Relaxed crystal structures

HfNb2Tc (Immm), relaxed in r2SCAN:
{"group": "Immm", "cell": {"a": 3.262, "b": 4.535, "c": 9.563}, "sites": [["Hf", "2a", 0, 0, 0], ["Nb", "4j", 0.5, 0, 0.2652], ["Tc", "2c", 0.5, 0.5, 0]]}

HfNb2Re (Immm), relaxed in r2SCAN:
{"group": "Immm", "cell": {"a": 3.266, "b": 4.583, "c": 9.518}, "sites": [["Hf", "2a", 0, 0, 0], ["Nb", "4j", 0.5, 0, 0.2655], ["Re", "2c", 0.5, 0.5, 0]]}

NbW2Mo (Immm), relaxed in r2SCAN:
{"group": "Immm", "cell": {"a": 3.189, "b": 4.499, "c": 9.075}, "sites": [["Nb", "2a", 0, 0, 0], ["W", "4j", 0.5, 0, 0.2534], ["Mo", "2c", 0.5, 0.5, 0]]}

Nb2WMo (Immm), relaxed in r2SCAN:
{"group": "Immm", "cell": {"a": 3.22, "b": 4.57, "c": 9.076}, "sites": [["W", "2a", 0, 0, 0], ["Nb", "4j", 0.5, 0, 0.2515], ["Mo", "2c", 0.5, 0.5, 0]]}

Nb2MoCr (Immm), relaxed in r2SCAN:
{"group": "Immm", "cell": {"a": 3.175, "b": 4.563, "c": 8.762}, "sites": [["Cr", "2a", 0, 0, 0], ["Nb", "4j", 0.5, 0, 0.2489], ["Mo", "2c", 0.5, 0.5, 0]]}

Nb16Mo8Cr8H (Amm2), no spin, relaxed in r2SCAN:
{"group": "Amm2", "cell": {"a": 8.725, "b": 12.695, "c": 9.125}, "sites": [["Cr", "2a", 0, 0, 0], ["Cr", "2a", 0, 0, 0.4986], ["Cr", "4d", 0, 0.2503, -0.0007], ["Mo", "4d", 0, 0.1248, 0.2494], ["Mo", "4d", 0, 0.125, 0.7495], ["Cr", "4e", 0.5, 0.1329, 0.2524], ["Cr", "4e", 0.5, 0.124, 0.749], ["Mo", "2b", 0.5, 0, 0.9922], ["Mo", "2b", 0.5, 0, 0.5036], ["Mo", "4e", 0.5, 0.25, -0.0001], ["Nb", "8f", 0.245, 0.1252, -0.0004], ["Nb", "8f", 0.2453, 0.1248, 0.4992], ["Nb", "4c", 0.2534, 0, 0.2496], ["Nb", "4c", 0.2529, 0, 0.7493], ["Nb", "8f", 0.2535, 0.251, 0.2497], ["H", "2b", 0.5, 0, 0.2017]]}

Nb2WMo (Immm), relaxed in revTPSS:
{"group": "Immm", "cell": {"a": 3.205, "b": 4.539, "c": 9.046}, "sites": [["W", "2a", 0, 0, 0], ["Nb", "4j", 0.5, 0, 0.2513], ["Mo", "2c", 0.5, 0.5, 0]]}

Nb2WMo (Fm-3m), relaxed in r2SCAN:
{"group": "Fm-3m", "cell": {"a": 6.447}, "sites": [["Nb", "8c", 0.25, 0.25, 0.25], ["W", "4a", 0, 0, 0], ["Mo", "4b", 0.5, 0.5, 0.5]]}
